Relaxed structures from a DFT study of interstitial H near the interface of nitrided SiO2 on the polar faces of 4H-SiC

They can include metastable forms and reference structures, such as a clean host or a free molecule. Learned potentials proposed many of the starting structures, and made any amorphous part.

A periodic cell (C83H4N13O62Si122, net moment 1 μB), relaxed in r2SCAN:
284
Lattice="11.0972 0 0 -0.4268 11.089 0 -0.4669 -0.38 26.8402" pbc="T T T"
C 7.991 0.695 0.544
C 2.031 2.051 0.713
C 3.291 7.28 0.692
C 0.213 7.94 0.684
C 10.134 2.933 0.796
C 6.346 6.507 0.753
N 5.011 1.37 0.922
C 1.22 5.049 0.862
N 8.381 8.778 0.884
N 5.412 9.558 0.864
N 2.455 10.242 0.94
N 10.549 10.963 0.897
N 7.1 3.6 0.969
N 4.199 4.275 0.97
N 9.255 5.815 1.003
Si 9.735 1.128 1.308
Si 5.033 7.844 1.277
Si 1.999 8.542 1.33
Si 10.052 9.28 1.294
Si 7.11 9.999 1.251
Si 1.582 0.316 1.359
Si 6.686 1.895 1.35
Si 3.763 2.58 1.361
Si 0.769 3.324 1.426
Si 8.782 4.128 1.431
Si 5.848 4.768 1.434
Si 2.95 5.505 1.423
Si 8.054 7.068 1.401
Si 4.145 10.75 1.359
Si -0.153 6.241 1.463
C 1.584 0.369 3.249
C 9.691 1.126 3.214
C 6.716 1.849 3.241
C 5.001 7.763 3.193
C 1.998 8.487 3.226
C 10.132 9.23 3.208
C 7.137 10.02 3.181
C 4.149 10.725 3.246
C 3.719 2.582 3.258
C 0.751 3.324 3.293
C 8.837 4.08 3.298
C 5.862 4.819 3.301
C 2.889 5.553 3.29
C -0.115 6.277 3.313
C 7.986 7.048 3.276
Si 8.845 10.479 3.844
Si 6.287 0.132 3.871
Si 3.293 0.86 3.89
Si 0.307 1.595 3.887
Si 8.414 2.345 3.889
Si 5.431 3.08 3.899
Si 2.459 3.818 3.912
Si 10.553 4.552 3.921
Si 7.562 5.32 3.92
Si 4.589 6.053 3.902
Si 1.596 6.774 3.9
Si 9.696 7.529 3.903
Si 6.706 8.289 3.856
Si 3.718 8.995 3.856
Si 0.729 9.73 3.871
C 6.291 0.131 5.769
C 3.299 0.862 5.786
C 0.31 1.595 5.783
C 8.419 2.343 5.784
C 5.436 3.084 5.79
C 2.453 3.821 5.796
C 10.554 4.559 5.801
C 7.562 5.317 5.802
C 4.586 6.053 5.79
C 1.593 6.772 5.786
C 9.695 7.528 5.79
C 6.703 8.275 5.766
C 3.721 8.992 5.762
C 0.736 9.725 5.771
C 8.846 10.473 5.752
Si 1.592 0.357 6.405
Si 9.697 1.103 6.397
Si 6.714 1.852 6.413
Si 3.731 2.588 6.413
Si 0.741 3.326 6.411
Si 8.838 4.077 6.406
Si 5.856 4.815 6.42
Si 2.881 5.55 6.411
Si -0.122 6.294 6.407
Si 7.985 7.043 6.415
Si 5.003 7.774 6.411
Si 2.016 8.491 6.4
Si 10.126 9.25 6.407
Si 7.14 9.992 6.4
Si 4.161 10.719 6.392
C 1.605 0.344 8.3
C 9.7 1.1 8.279
C 6.71 1.857 8.305
C 3.731 2.59 8.297
C 0.739 3.328 8.294
C 8.83 4.086 8.279
C 5.85 4.814 8.31
C 2.883 5.546 8.291
C -0.128 6.302 8.285
C 7.988 7.041 8.31
C 5.003 7.769 8.306
C 2.017 8.479 8.287
C 10.13 9.255 8.303
C 7.143 9.99 8.296
C 4.171 10.716 8.279
Si -0.106 -0.113 8.941
Si 7.991 0.627 8.937
Si 5 1.355 8.934
Si 2.031 2.067 8.904
Si 10.094 2.838 8.873
Si 7.134 3.588 8.937
Si 1.167 5.091 8.893
Si 9.272 5.803 8.933
Si 6.28 6.539 8.943
Si 3.3 7.259 8.948
Si 0.303 8.018 8.943
Si 8.425 8.769 8.94
Si 5.442 9.486 8.938
Si 2.478 10.188 8.893
Si 4.147 4.314 8.951
C 10.073 2.858 10.724
C -0.162 -0.103 10.838
C 7.968 0.644 10.834
C 4.979 1.358 10.834
C 2.024 2.123 10.766
C 7.132 3.6 10.834
C 1.161 5.136 10.758
C 9.272 5.811 10.839
C 6.282 6.54 10.841
C 8.431 8.78 10.837
C 5.457 9.47 10.844
C 2.608 10.049 10.758
C 4.147 4.313 10.863
C 3.303 7.231 10.859
C 0.292 8.03 10.856
H 1.851 10.761 11.086
Si 0.706 3.389 11.179
Si 6.685 1.878 11.446
Si 7.992 7.055 11.443
Si 9.683 1.171 11.462
Si 3.696 2.594 11.478
Si 8.854 4.078 11.45
Si 5.861 4.822 11.484
Si 2.852 5.527 11.497
Si -0.124 6.298 11.494
Si 4.999 7.746 11.494
Si 2.012 8.438 11.482
Si 10.128 9.285 11.486
Si 7.141 10.002 11.46
Si 4.197 10.707 11.46
Si 1.143 0.834 11.775
C 0.718 3.381 12.912
C 6.663 1.9 13.318
C 7.992 7.075 13.31
C 9.685 1.196 13.363
C 3.669 2.626 13.389
C 8.886 4.072 13.375
C 5.893 4.845 13.401
C 2.82 5.522 13.438
C 4.965 7.735 13.418
C 1.964 8.505 13.37
C 10.106 9.335 13.396
C 7.104 10.023 13.35
C 4.124 10.723 13.352
C -0.138 6.286 13.451
C 1.553 0.459 13.604
Si 8.377 2.382 13.948
Si 2.2 3.769 13.924
Si -0.393 4.432 13.932
Si 7.648 5.352 13.938
Si 3.678 8.995 13.934
Si 6.246 0.174 13.955
Si 3.325 0.903 14.025
Si 0.306 1.902 13.961
Si 5.406 3.143 14.001
Si 9.667 7.608 13.97
Si 6.692 8.279 13.98
Si 8.791 10.575 13.963
Si 4.546 5.979 14.065
Si 1.56 6.753 14.091
Si 0.708 9.758 14.089
C 0.72 3.379 15.24
H 6.701 8.272 15.461
O 3.641 0.976 15.648
O 8.367 2.214 15.591
O 7.933 5.48 15.555
O 3.483 8.95 15.559
O 8.55 10.753 15.602
N 6.295 0.419 15.701
O 4.548 5.696 15.708
N 9.495 7.8 15.683
N 5.368 3.117 15.763
N 0.735 9.437 15.834
N 1.626 6.809 15.872
Si 7.915 0.767 16.21
Si 5.057 1.478 16.308
H 0.706 3.363 16.329
Si 2.133 8.448 16.308
Si 8.969 6.348 16.447
Si 5.006 4.51 16.744
O 10.337 5.47 16.721
Si -0.626 8.793 16.714
Si 0.601 6.271 17.187
O 6.121 5.181 17.724
O 0.028 7.701 17.738
O 7.906 0.873 17.79
O 3.912 3.945 17.845
O 8.209 6.803 17.769
O 2.598 8.432 17.834
O 9.755 9.708 17.841
O 4.908 1.531 17.925
Si 6.866 6.359 18.538
O 1.156 5.665 18.609
O 5.937 7.678 18.709
O 0.279 0.667 18.84
Si 3.997 2.603 18.766
O 2.516 2.001 18.982
Si 10.008 10.486 19.23
Si 7.616 0.39 19.294
O 6.025 10.344 19.345
Si 2.464 8.863 19.371
O 2.069 10.431 19.38
Si 1.721 0.751 19.581
O 9.002 -0.228 19.808
Si 5.527 8.841 19.761
O 7.433 5.812 19.942
Si 0.68 6.381 20.029
O 3.938 8.788 20.019
O 10.139 6.22 20.119
O 1.427 7.842 20.101
O 7.403 1.741 20.152
O 4.631 2.82 20.228
O -0.379 9.815 20.564
Si 8.803 5.524 20.756
O 8.926 3.896 20.874
O 1.416 0.87 21.183
O 6.224 8.442 21.158
Si 7.919 2.713 21.354
O 1.193 5.651 21.388
Si 5.13 2.617 21.749
Si 0.21 10.674 21.835
O 6.549 3.386 21.923
O 5.438 1.072 22.155
O 8.573 6.146 22.221
O 7.592 10.423 22.165
O 8.655 1.834 22.503
Si 6.604 9.204 22.515
O 10.525 0.037 22.782
O 3.982 3.115 22.756
O 1.265 9.901 22.794
Si 8.97 0.324 23.005
Si 1.294 5.779 22.992
O 5.307 9.808 23.26
O 2.35 6.917 23.439
Si 5.279 0.239 23.535
O 1.83 4.369 23.547
Si 7.729 6.609 23.496
O 7.337 8.164 23.467
O 6.396 5.704 23.662
O -0.099 6.125 23.727
O 3.717 0.227 23.869
Si 3.182 3.659 24.039
Si 2.038 10.353 24.154
O 8.62 0.006 24.572
O 4.592 7.314 24.695
O 6.139 0.87 24.777
O 4.198 4.678 24.78
Si 5.298 5.857 24.827
O 8.636 6.524 24.812
Si 2.994 7.519 24.786
O 2.576 9.054 24.927
O 1.505 0.124 25.123
O 2.647 2.53 25.069
Si 10.129 6.044 25.09
O -0.053 2.15 25.205
O 8.271 2.364 25.347
Si 7.601 0.862 25.513
O 9.989 4.461 25.456
Si 1.424 1.645 25.678
Si 9.737 2.904 25.818
O 2.527 6.696 26.114
O -0.284 7.138 26.114
O 6.135 5.854 26.203
H 0.797 4.673 26.612

A periodic cell (C83H4N13O62Si122, charge +1), relaxed in r2SCAN:
284
Lattice="11.0972 0 0 -0.4268 11.089 0 -0.4669 -0.38 26.8402" pbc="T T T"
C 7.98 0.702 0.539
C 2.021 2.058 0.71
C 3.281 7.287 0.689
C 0.204 7.948 0.679
C 10.125 2.94 0.79
C 6.337 6.514 0.75
N 4.999 1.377 0.919
C 1.212 5.058 0.859
N 8.369 8.786 0.882
N 5.4 9.566 0.861
N 2.445 10.249 0.939
N 10.538 10.97 0.893
N 7.089 3.607 0.969
N 4.188 4.284 0.971
N 9.246 5.824 1.003
Si 7.097 10.008 1.241
Si 1.572 0.324 1.347
Si 9.723 1.136 1.294
Si 6.675 1.901 1.34
Si 5.022 7.851 1.269
Si 1.99 8.549 1.321
Si 10.041 9.287 1.281
Si 4.134 10.757 1.35
Si 3.751 2.588 1.351
Si 0.759 3.332 1.414
Si 8.772 4.136 1.419
Si 5.837 4.776 1.429
Si 2.94 5.514 1.419
Si 8.043 7.075 1.393
Si -0.161 6.248 1.455
C 1.574 0.377 3.244
C 9.677 1.134 3.206
C 6.702 1.856 3.237
C 4.989 7.772 3.194
C 1.989 8.495 3.224
C 10.12 9.236 3.202
C 7.121 10.027 3.178
C 4.138 10.732 3.243
C 3.708 2.591 3.254
C 0.741 3.335 3.286
C 8.826 4.089 3.292
C 5.85 4.827 3.3
C 2.878 5.563 3.292
C -0.122 6.285 3.311
C 7.973 7.056 3.273
Si 6.693 8.296 3.85
Si 8.829 10.485 3.824
Si 6.271 0.139 3.868
Si 3.286 0.87 3.875
Si 0.295 1.607 3.865
Si 8.397 2.356 3.87
Si 5.42 3.089 3.891
Si 2.449 3.828 3.905
Si 10.542 4.56 3.912
Si 7.55 5.328 3.913
Si 4.578 6.062 3.899
Si 1.587 6.785 3.9
Si 9.684 7.532 3.887
Si 3.706 9.004 3.854
Si 0.719 9.735 3.854
C 8.828 10.479 5.74
C 6.27 0.137 5.779
C 3.293 0.875 5.777
C 0.294 1.608 5.765
C 8.397 2.359 5.77
C 5.425 3.093 5.787
C 2.443 3.833 5.795
C 10.544 4.567 5.799
C 7.551 5.324 5.799
C 4.576 6.063 5.792
C 1.583 6.79 5.797
C 9.68 7.524 5.78
C 6.689 8.281 5.766
C 3.707 9.003 5.771
C 0.722 9.732 5.76
Si 1.589 0.373 6.348
Si 9.669 1.123 6.337
Si 6.696 1.86 6.409
Si 3.722 2.602 6.407
Si 0.734 3.337 6.399
Si 8.827 4.089 6.398
Si 5.846 4.823 6.417
Si 2.873 5.563 6.411
Si -0.13 6.3 6.403
Si 7.969 7.047 6.41
Si 4.989 7.782 6.413
Si 2.006 8.511 6.414
Si 10.107 9.239 6.356
Si 7.118 9.996 6.396
Si 4.137 10.726 6.406
C 9.657 1.128 8.244
C 1.577 0.367 8.253
C 6.699 1.863 8.305
C 3.724 2.599 8.294
C 0.735 3.336 8.29
C 8.824 4.09 8.277
C 5.844 4.82 8.311
C 2.875 5.563 8.296
C -0.136 6.31 8.287
C 7.977 7.044 8.31
C 4.989 7.778 8.311
C 2.003 8.514 8.324
C 10.102 9.24 8.278
C 7.12 9.995 8.299
C 4.13 10.73 8.313
Si 10.928 -0.107 8.611
Si 7.963 0.626 8.934
Si 4.992 1.368 8.945
Si 2.029 2.084 8.897
Si 10.096 2.857 8.864
Si 7.127 3.594 8.938
Si 1.164 5.098 8.895
Si 9.264 5.806 8.934
Si 6.267 6.545 8.947
Si 8.393 8.767 8.943
Si 4.141 4.327 8.952
Si 3.288 7.278 8.961
Si 0.298 8.015 8.952
Si 5.412 9.494 8.95
Si 2.43 10.232 8.962
H 0.147 10.941 10.122
C 10.095 2.84 10.714
C 8.003 0.633 10.832
C 5 1.366 10.843
C 2.047 2.056 10.769
C 7.142 3.598 10.834
C 1.169 5.104 10.759
C 9.275 5.801 10.838
C 6.278 6.546 10.845
C 8.424 8.78 10.84
C 4.149 4.329 10.864
C 3.282 7.274 10.87
C 0.286 8.015 10.864
C 5.42 9.486 10.854
C 2.421 10.24 10.89
C -0.071 -0.108 11.02
Si 0.74 3.336 11.17
Si 8.866 4.068 11.448
Si 9.704 1.176 11.453
Si 6.707 1.876 11.454
Si 3.718 2.604 11.481
Si 5.869 4.823 11.49
Si 2.85 5.542 11.503
Si -0.117 6.269 11.502
Si 7.991 7.043 11.45
Si 4.99 7.752 11.507
Si 1.991 8.495 11.508
Si 10.121 9.23 11.529
Si 7.127 9.999 11.469
Si 4.153 10.729 11.483
Si 1.667 0.424 11.649
C 0.742 3.322 12.895
C 9.737 1.168 13.345
C 6.695 1.883 13.322
C 8.005 7.057 13.314
C 3.698 2.61 13.393
C 8.909 4.049 13.366
C 5.911 4.832 13.402
C 2.831 5.504 13.439
C 4.975 7.723 13.427
C 1.974 8.485 13.39
C 10.12 9.301 13.42
C 7.12 10.009 13.354
C 4.147 10.714 13.376
C -0.122 6.251 13.456
C 1.617 0.422 13.578
Si 0.364 1.848 13.941
Si 8.414 2.359 13.944
Si 2.222 3.739 13.91
Si -0.368 4.385 13.92
Si 7.668 5.329 13.942
Si 6.269 0.161 13.971
Si 5.436 3.131 14.011
Si 9.68 7.572 13.99
Si 6.705 8.262 13.989
Si 3.692 8.982 13.953
Si 8.812 10.549 13.966
Si 3.363 0.894 14.063
Si 4.559 5.963 14.071
Si 1.574 6.729 14.106
Si 0.729 9.732 14.116
C 0.739 3.31 15.219
H 6.719 8.26 15.469
O 8.412 2.19 15.58
O 7.96 5.447 15.553
O 3.49 8.941 15.573
O 8.576 10.74 15.598
N 6.326 0.413 15.711
O 3.671 0.976 15.678
O 4.558 5.68 15.708
N 9.508 7.768 15.695
N 5.402 3.11 15.768
N 1.64 6.788 15.88
N 0.743 9.417 15.852
Si 7.947 0.755 16.22
Si 5.094 1.475 16.331
H 0.723 3.288 16.307
Si 2.145 8.426 16.327
Si 8.993 6.309 16.458
O 10.368 5.436 16.712
Si -0.621 8.767 16.732
Si 5.021 4.5 16.753
Si 0.62 6.245 17.201
O 6.131 5.175 17.729
O 0.038 7.674 17.746
O 7.937 0.872 17.795
O 3.918 3.929 17.835
O 8.234 6.763 17.777
O 2.612 8.4 17.848
O 9.754 9.682 17.849
O 4.948 1.535 17.944
Si 6.881 6.349 18.549
O 1.17 5.643 18.622
O 5.966 7.678 18.698
O 0.298 0.639 18.828
Si 4.01 2.597 18.774
O 2.536 1.975 18.972
Si 10.018 10.469 19.236
Si 7.631 0.389 19.302
O 6.041 10.341 19.337
Si 2.483 8.843 19.385
O 2.087 10.409 19.38
Si 1.737 0.729 19.578
O 9.017 -0.231 19.814
Si 5.549 8.837 19.757
O 7.438 5.807 19.955
Si 0.691 6.365 20.041
O 3.961 8.772 20.019
O 10.149 6.211 20.125
O 1.443 7.824 20.11
O 7.413 1.74 20.155
O 4.632 2.836 20.234
O -0.368 9.798 20.567
Si 8.812 5.521 20.768
O 8.934 3.894 20.884
O 1.426 0.854 21.177
O 6.25 8.44 21.151
Si 7.925 2.712 21.361
O 1.2 5.632 21.398
Si 5.132 2.623 21.755
Si 0.216 10.664 21.835
O 6.554 3.383 21.93
O 5.429 1.073 22.148
O 8.58 6.151 22.229
O 7.591 10.43 22.168
O 8.662 1.835 22.511
Si 6.607 9.205 22.512
O 10.531 0.034 22.779
O 3.985 3.122 22.763
O 1.267 9.892 22.8
Si 8.977 0.324 23.006
Si 1.298 5.776 23.001
O 5.3 9.804 23.243
O 2.354 6.917 23.441
Si 5.273 0.234 23.525
Si 7.728 6.616 23.498
O 7.336 8.17 23.472
O 1.829 4.371 23.569
O 6.395 5.709 23.663
O -0.097 6.13 23.729
O 3.715 0.224 23.872
Si 3.186 3.661 24.047
Si 2.036 10.351 24.158
O 8.629 0.009 24.576
O 4.591 7.318 24.71
O 6.137 0.863 24.768
O 4.202 4.678 24.792
Si 5.298 5.86 24.828
O 8.633 6.532 24.817
Si 2.992 7.521 24.788
O 2.571 9.054 24.939
O 1.502 0.124 25.126
O 2.652 2.529 25.076
Si 10.125 6.05 25.086
O -0.058 2.155 25.201
O 8.261 2.37 25.345
Si 7.596 0.865 25.5
O 9.982 4.468 25.457
Si 1.42 1.649 25.67
Si 9.73 2.91 25.807
O 2.519 6.695 26.116
O -0.287 7.142 26.114
O 6.138 5.856 26.206
H 0.793 4.684 26.609

A periodic cell (C83H4N13O62Si122, charge +1), relaxed in r2SCAN:
284
Lattice="11.0972 0 0 -0.4268 11.089 0 -0.4669 -0.38 26.8402" pbc="T T T"
C 7.984 0.7 0.543
C 2.025 2.056 0.711
C 3.284 7.286 0.691
C 0.206 7.946 0.683
C 10.128 2.938 0.793
C 6.34 6.512 0.751
N 5.003 1.375 0.923
C 1.214 5.055 0.862
N 8.372 8.784 0.885
N 5.403 9.564 0.865
N 2.448 10.248 0.941
N 10.541 10.969 0.896
N 7.092 3.605 0.97
N 4.191 4.281 0.972
N 9.248 5.821 1.006
Si 7.101 10.006 1.246
Si 9.727 1.134 1.301
Si 6.679 1.899 1.345
Si 5.026 7.85 1.271
Si 1.992 8.548 1.325
Si 10.044 9.287 1.287
Si 1.575 0.323 1.353
Si 3.755 2.585 1.356
Si 0.762 3.328 1.419
Si 8.775 4.132 1.423
Si 5.84 4.774 1.43
Si 2.943 5.512 1.42
Si 8.047 7.074 1.397
Si 4.137 10.755 1.355
Si -0.16 6.247 1.459
C 1.576 0.375 3.248
C 9.682 1.132 3.211
C 6.708 1.854 3.241
C 4.992 7.77 3.195
C 1.991 8.494 3.227
C 10.123 9.237 3.207
C 7.126 10.026 3.182
C 4.14 10.73 3.248
C 3.711 2.588 3.258
C 0.745 3.33 3.29
C 8.829 4.085 3.295
C 5.854 4.825 3.3
C 2.881 5.56 3.292
C -0.121 6.283 3.314
C 7.978 7.054 3.276
Si 8.834 10.486 3.835
Si 6.274 0.138 3.871
Si 3.285 0.866 3.885
Si 0.298 1.601 3.878
Si 8.405 2.35 3.882
Si 5.425 3.086 3.893
Si 2.452 3.825 3.906
Si 10.545 4.555 3.911
Si 7.555 5.325 3.914
Si 4.582 6.06 3.897
Si 1.591 6.783 3.897
Si 9.687 7.535 3.894
Si 6.697 8.295 3.851
Si 3.709 9.003 3.854
Si 0.72 9.736 3.864
C 8.831 10.48 5.748
C 6.273 0.136 5.779
C 3.288 0.87 5.786
C 0.299 1.603 5.778
C 8.41 2.348 5.782
C 5.43 3.091 5.787
C 2.447 3.83 5.796
C 10.547 4.56 5.795
C 7.556 5.321 5.8
C 4.58 6.061 5.791
C 1.587 6.786 5.793
C 9.686 7.533 5.786
C 6.694 8.28 5.768
C 3.711 9.001 5.771
C 0.725 9.733 5.77
Si 1.58 0.367 6.39
Si 9.688 1.109 6.385
Si 6.705 1.858 6.409
Si 3.727 2.597 6.404
Si 0.736 3.33 6.4
Si 8.831 4.081 6.398
Si 5.851 4.821 6.413
Si 2.877 5.559 6.404
Si -0.13 6.293 6.383
Si 7.976 7.047 6.406
Si 4.994 7.781 6.408
Si 2.008 8.509 6.402
Si 10.11 9.258 6.387
Si 7.125 9.998 6.396
Si 4.14 10.727 6.402
C 1.584 0.36 8.283
C 9.688 1.104 8.273
C 6.705 1.862 8.306
C 3.732 2.6 8.291
C 0.738 3.334 8.291
C 8.828 4.087 8.279
C 5.848 4.82 8.309
C 2.88 5.559 8.294
C -0.137 6.289 8.269
C 7.98 7.044 8.31
C 4.992 7.777 8.31
C 2 8.504 8.319
C 10.108 9.259 8.292
C 7.124 9.996 8.299
C 4.139 10.724 8.31
Si -0.122 -0.104 8.925
Si 7.984 0.631 8.931
Si 4.998 1.367 8.936
Si 2.036 2.076 8.886
Si 10.094 2.838 8.864
Si 7.132 3.593 8.932
Si 4.147 4.322 8.944
Si 1.169 5.089 8.881
Si 9.264 5.803 8.922
Si 6.272 6.544 8.939
Si 3.291 7.274 8.943
Si 0.269 7.998 8.855
Si 8.401 8.773 8.929
Si 5.42 9.495 8.942
Si 2.435 10.234 8.942
H 0.765 9.044 10.637
C 10.092 2.844 10.718
C -0.115 -0.099 10.847
C 7.989 0.64 10.834
C 4.997 1.37 10.838
C 2.047 2.067 10.753
C 7.149 3.608 10.833
C 1.176 5.121 10.752
C 9.299 5.83 10.835
C 6.284 6.542 10.842
C 0.253 8.069 10.816
C 8.387 8.784 10.833
C 4.154 4.324 10.859
C 3.306 7.252 10.865
C 5.411 9.487 10.851
C 2.427 10.219 10.88
Si 0.736 3.336 11.158
Si 9.706 1.157 11.444
Si 6.707 1.882 11.45
Si 8.877 4.074 11.446
Si 7.99 7.051 11.447
Si 1.587 0.404 11.523
Si 3.71 2.599 11.471
Si 5.871 4.822 11.487
Si 2.861 5.526 11.504
Si -0.099 6.257 11.513
Si 5.015 7.753 11.506
Si 10.028 9.318 11.513
Si 7.106 10.014 11.465
Si 4.154 10.738 11.475
Si 2.134 8.48 11.573
C 0.741 3.338 12.883
C 9.729 1.181 13.344
C 6.689 1.894 13.319
C 8.003 7.064 13.31
C 3.693 2.615 13.38
C 8.909 4.062 13.366
C 5.91 4.837 13.402
C 2.834 5.506 13.439
C -0.113 6.274 13.444
C 4.978 7.729 13.429
C 1.98 8.485 13.403
C 10.108 9.321 13.401
C 7.112 10.018 13.353
C 4.143 10.72 13.366
C 1.595 0.423 13.506
Si 0.36 1.849 13.912
Si 8.409 2.369 13.941
Si 2.221 3.738 13.903
Si -0.368 4.388 13.913
Si 7.666 5.337 13.94
Si 6.261 0.174 13.966
Si 3.34 0.896 14.026
Si 5.427 3.134 14.007
Si 9.674 7.591 13.976
Si 6.708 8.272 13.99
Si 3.71 8.996 13.964
Si 8.799 10.571 13.968
Si 4.562 5.965 14.074
Si 1.582 6.727 14.114
Si 0.718 9.757 14.09
C 0.741 3.31 15.206
H 6.72 8.265 15.469
O 3.641 0.975 15.647
O 8.394 2.203 15.578
O 7.957 5.461 15.55
O 3.492 8.953 15.578
O 8.554 10.752 15.598
N 6.304 0.421 15.705
O 4.556 5.688 15.71
N 9.507 7.783 15.681
N 5.378 3.112 15.764
N 0.739 9.431 15.826
N 1.642 6.801 15.88
Si 7.924 0.769 16.219
Si 5.059 1.475 16.316
H 0.723 3.286 16.295
Si 2.138 8.445 16.323
Si 8.99 6.326 16.451
O 10.367 5.453 16.701
Si -0.623 8.786 16.718
Si 5.017 4.504 16.753
Si 0.616 6.26 17.2
O 6.134 5.181 17.721
O 0.036 7.693 17.732
O 7.914 0.883 17.794
O 3.917 3.94 17.843
O 8.23 6.782 17.769
O 2.595 8.431 17.844
O 9.76 9.702 17.836
O 4.909 1.528 17.928
Si 6.879 6.357 18.543
O 1.166 5.66 18.619
O 5.959 7.682 18.697
O 0.29 0.655 18.831
Si 3.999 2.602 18.775
O 2.519 1.998 18.983
Si 10.015 10.48 19.232
Si 7.622 0.393 19.302
O 6.03 10.346 19.336
Si 2.473 8.861 19.387
O 2.083 10.429 19.389
Si 1.726 0.747 19.587
O 9.007 -0.234 19.802
Si 5.542 8.841 19.757
O 7.44 5.812 19.946
Si 0.687 6.376 20.043
O 3.953 8.777 20.014
O 10.146 6.218 20.121
O 1.433 7.838 20.106
O 7.412 1.743 20.156
O 4.637 2.827 20.23
O -0.373 9.808 20.562
Si 8.81 5.525 20.765
O 8.931 3.898 20.881
O 1.412 0.867 21.184
O 6.241 8.443 21.15
Si 7.924 2.715 21.362
O 1.199 5.644 21.397
Si 5.132 2.623 21.754
Si 0.209 10.668 21.837
O 6.553 3.388 21.927
O 5.434 1.075 22.152
O 8.576 6.155 22.224
O 7.587 10.433 22.163
O 8.662 1.838 22.51
Si 6.605 9.207 22.512
O 10.523 0.03 22.782
O 3.982 3.122 22.757
O 1.266 9.897 22.795
Si 8.97 0.325 23.007
Si 1.297 5.778 23.002
O 5.3 9.806 23.246
O 2.353 6.919 23.442
Si 5.274 0.236 23.529
Si 7.728 6.618 23.498
O 7.337 8.172 23.468
O 1.829 4.371 23.561
O 6.395 5.712 23.661
O -0.098 6.13 23.729
O 3.713 0.227 23.867
Si 3.185 3.661 24.044
Si 2.035 10.353 24.156
O 8.621 0.007 24.575
O 4.591 7.319 24.708
O 6.135 0.865 24.774
O 4.2 4.679 24.786
Si 5.298 5.861 24.827
O 8.633 6.532 24.815
Si 2.993 7.523 24.789
O 2.572 9.057 24.934
O 1.501 0.126 25.123
O 2.651 2.53 25.073
Si 10.125 6.049 25.089
O -0.056 2.155 25.203
O 8.264 2.367 25.347
Si 7.596 0.864 25.506
O 9.983 4.467 25.459
Si 1.421 1.648 25.672
Si 9.732 2.909 25.811
O 2.52 6.698 26.117
O -0.287 7.142 26.116
O 6.137 5.856 26.205
H 0.791 4.682 26.611
